Relaxed structures from a DFT study of the aqueous equilibrium [Ga(H2O)6]³⁺ + C2H3O3⁻ ⇌ [Ga(C2H3O3)(H2O)4]²⁺ + 2 H2O; ligand, in any protonation state: glycolate

They can include metastable forms and fragments. Learned potentials proposed many of the starting structures.

A dissolved species (2 C, 1 Ga, 13 H and 8 O atoms, charge +2, singlet), relaxed in B3LYP-D4 in a continuum of water:
24
pbc="F F F"
Ga -0.148 -0.854 -0.046
O 0.211 2.261 0.669
C 0.648 2.721 -0.608
C 0.706 1.62 -1.662
O 0.412 0.395 -1.376
O 1.051 1.961 -2.796
H 1.659 3.154 -0.535
H -0.034 3.499 -0.988
O -1.639 0.355 0.551
O 1.292 -2.148 -0.62
O 1.153 -0.139 1.308
O -1.321 -1.74 -1.418
O -0.826 -2.253 1.258
H 0.177 3.009 1.287
H -2.129 0.115 1.357
H -1.228 1.245 0.707
H 1.006 -3.017 -0.952
H 2.009 -2.31 0.017
H 1.042 -0.459 2.22
H 1.036 0.846 1.321
H -1.573 -1.176 -2.171
H -2.139 -2.15 -1.085
H -1.144 -1.942 2.125
H -0.219 -2.994 1.436

A dissolved species (2 C, 1 Ga, 11 H and 7 O atoms, charge +2, singlet), relaxed in B3LYP-D4 in a continuum of water:
21
pbc="F F F"
Ga 0.312 0.145 0.332
O -0.971 -1.073 -0.639
C -2.003 -0.369 -1.357
C -1.971 1.099 -0.946
O -2.84 1.862 -1.355
O -0.993 1.46 -0.172
H -1.824 -0.442 -2.439
H -2.983 -0.8 -1.11
O 1.531 -1.387 0.744
O 1.42 1.485 1.292
O -0.642 -0.271 2.061
O 1.368 0.406 -1.38
H -0.63 -1.842 -1.129
H 1.634 -1.641 1.678
H 2.421 -1.377 0.347
H 1.345 2.406 0.981
H 2.37 1.292 1.385
H -0.137 -0.168 2.887
H -1.076 -1.142 2.105
H 2.289 0.708 -1.292
H 1.381 -0.351 -1.994

A dissolved species (2 C, 1 Ga, 13 H and 8 O atoms, charge +2, singlet), relaxed in B3LYP-D4 in a continuum of water:
24
pbc="F F F"
Ga 0.049 -0.212 1.23
O 0.785 -0.425 -2.104
C 0.2 0.784 -2.543
C -0.524 1.48 -1.419
O -0.602 1.102 -0.25
O -1.1 2.585 -1.819
H 0.96 1.488 -2.926
H -0.535 0.612 -3.347
O -1.875 -0.381 1.892
O 0.472 1.139 2.414
O 0.58 -1.665 2.546
O -0.525 -1.659 -0.077
O 1.897 -0.339 0.379
H -0.248 -2.561 0.157
H 0.306 2.01 2.026
H 1.295 -2.263 2.268
H 1.822 -0.318 -0.606
H -2.547 -0.64 1.237
H 1.198 -0.874 -2.859
H -0.139 -2.23 2.879
H -1.56 3.028 -1.078
H -2.213 0.412 2.343
H -0.172 -1.472 -0.981
H 2.475 0.4 0.637

A dissolved species (2 C, 1 Ga, 13 H and 8 O atoms, charge +2, singlet), relaxed in B3LYP-D4 in a continuum of water:
24
pbc="F F F"
Ga 0.826 -0.008 0.252
O -2.056 0.321 -1.126
C -2.827 -0.42 -0.182
C -1.993 -1.014 0.949
O -0.716 -0.824 1.018
O -2.6 -1.682 1.789
H -3.588 0.227 0.283
H -3.342 -1.256 -0.68
O 0.358 -0.694 -1.581
O 1.403 0.668 2.063
O -0.108 1.748 -0.03
O 1.874 -1.674 0.675
O 2.551 0.733 -0.513
H -2.64 0.654 -1.827
H -0.59 -0.441 -1.734
H 0.871 -0.368 -2.341
H 2.245 0.329 2.417
H 1.414 1.634 2.187
H -0.968 1.536 -0.479
H 0.362 2.391 -0.589
H 2.64 -1.859 0.102
H 1.35 -2.493 0.721
H 3.016 1.385 0.04
H 2.518 1.106 -1.412

A dissolved species with 12 outer waters (2 C, 1 Ga, 35 H and 19 O atoms, charge +2, singlet), relaxed in B3LYP-D4 in a continuum of water:
57
pbc="F F F"
Ga -0.548 -0.088 -0.387
O -1.947 -1.007 -1.549
C -2.782 -0.085 -2.252
C -2.543 1.33 -1.738
O -3.209 2.273 -2.19
O -1.639 1.472 -0.84
H -2.56 -0.11 -3.329
H -3.842 -0.342 -2.101
O 0.429 -1.762 -0.12
O 0.659 1.084 0.698
O -1.7 -0.439 1.204
O 0.517 0.261 -2.066
H -1.559 -1.711 -2.177
H 0.265 -2.351 0.676
H 1.403 -1.804 -0.337
H 0.529 2.053 0.475
H 1.631 0.912 0.548
H -1.256 -0.232 2.073
H -2.089 -1.363 1.268
H 1.135 1.041 -2.058
H 0.979 -0.497 -2.514
O -2.602 -2.912 1.445
H -1.704 -3.283 1.618
H -2.874 -3.286 0.593
O -1.875 4.524 -1.157
H -2.384 3.777 -1.554
H -1.777 5.174 -1.87
O 3.226 0.784 -0.002
H 3.936 1.147 0.551
H 3.096 1.421 -0.745
O -1.269 2.066 5.086
H -1.752 2.799 4.671
H -0.612 2.498 5.655
O 2.133 2.397 -1.892
H 1.586 3.007 -1.338
H 2.412 2.896 -2.674
O -0.904 -2.74 -3.145
H -0.981 -3.643 -2.801
H 0.063 -2.547 -3.167
O 0.474 3.627 -0.107
H 0.801 4.327 0.478
H -0.383 3.959 -0.488
O 1.716 -1.873 -3.16
H 2.239 -1.767 -3.969
H 2.356 -1.989 -2.419
O 3.002 -1.801 -0.769
H 3.597 -2.411 -0.308
H 3.256 -0.885 -0.49
O 0.745 -2.1 4.145
H 0.468 -1.183 3.895
H 1.702 -2.048 4.292
O -0.215 0.298 3.292
H -0.568 0.975 3.922
H 0.315 0.778 2.628
O 0.044 -3.397 1.909
H 0.349 -2.982 2.765
H 0.513 -4.242 1.829
